Relaxed point defects in FeSiLaH (P4/nmm)

Each is one defect in a periodic cell, named by the atoms that it adds and removes. Nearby atoms may have rearranged, and its site needn't be the most stable one. Unless it was free, the lattice is the bulk crystal's, which may come from another functional.

Co in place of one Fe atom (CoFe19H20La20Si20, net moment 0.2 μB), relaxed in r2SCAN:
80
Lattice="-3.9153 8.0478 8.0569 -8.1926 -4.2049 -8.0569 -8.5546 -24.5054 -16.1139" pbc="T T T"
La -15.641 -23.614 -18.765
Si -13.554 -21.537 -17.401
Si -17.616 -21.597 -17.298
Fe -9.563 -23.501 -16.122
Fe -15.546 -21.646 -16.119
Fe -11.545 -21.515 -16.123
Co -17.599 -19.593 -16.116
Fe -13.528 -19.528 -16.122
Si -19.607 -19.612 -14.941
Si -15.591 -19.574 -14.941
Si -11.499 -19.484 -14.872
Si -11.44 -15.424 -14.862
La -9.509 -21.478 -13.464
La -17.558 -17.575 -13.478
La -13.501 -17.499 -13.464
La -9.444 -17.412 -13.47
H -9.48 -19.442 -12.081
H -15.539 -17.545 -12.094
H -11.468 -17.453 -12.082
H -7.421 -17.374 -12.078
H -17.532 -15.546 -12.088
H -13.457 -15.473 -12.089
H -9.407 -15.388 -12.079
H -15.461 -13.467 -12.083
H -11.393 -13.402 -12.078
La -15.495 -15.507 -10.723
La -11.427 -15.433 -10.697
La -7.386 -15.343 -10.697
La -15.426 -11.426 -10.723
La -11.365 -11.367 -10.709
Si -13.452 -13.444 -9.344
Si -13.364 -9.382 -9.287
Si -9.296 -9.299 -9.302
Si -9.39 -13.384 -9.241
Fe -11.46 -13.336 -8.062
Fe -7.35 -13.319 -8.056
Fe -13.367 -11.433 -8.058
Fe -9.329 -11.328 -8.05
Fe -5.279 -11.264 -8.054
Fe -15.409 -9.399 -8.057
Fe -11.327 -9.33 -8.054
Fe -13.322 -7.34 -8.054
Fe -9.257 -7.26 -8.054
Fe -7.268 -9.262 -8.049
Si -11.348 -11.344 -6.784
Si -7.307 -11.297 -6.795
Si -11.289 -7.305 -6.805
Si -7.229 -7.227 -6.795
La -9.299 -9.294 -5.391
La -5.237 -9.23 -5.391
La -13.285 -5.316 -5.414
La -9.228 -5.23 -5.407
La -5.171 -5.154 -5.421
H -9.272 -7.256 -4.032
H -5.197 -7.183 -4.031
H -11.261 -5.276 -4.025
H -7.19 -5.184 -4.037
H -3.143 -5.125 -4.031
H -13.249 -3.287 -4.025
H -9.182 -3.203 -4.028
H -5.129 -3.136 -4.03
H -11.183 -1.214 -4.032
H -7.115 -1.146 -4.031
La -11.221 -3.243 -2.652
La -11.146 0.815 -2.652
La -7.155 -3.169 -2.635
La -3.103 -3.102 -2.635
Si -9.241 -5.246 -1.253
Si -9.156 -1.177 -1.245
Si -5.087 -1.094 -1.23
Fe -7.124 -1.146 0.003
Fe -3.043 -1.078 0
Fe -9.123 0.852 0.007
Fe -5.084 0.957 -0.001
Fe -11.101 2.843 0.001
Si -3.037 0.96 1.242
Si -7.104 0.867 1.273
La -5.027 2.954 2.65
H -4.992 4.98 4.028
Si -4.933 7.023 6.804
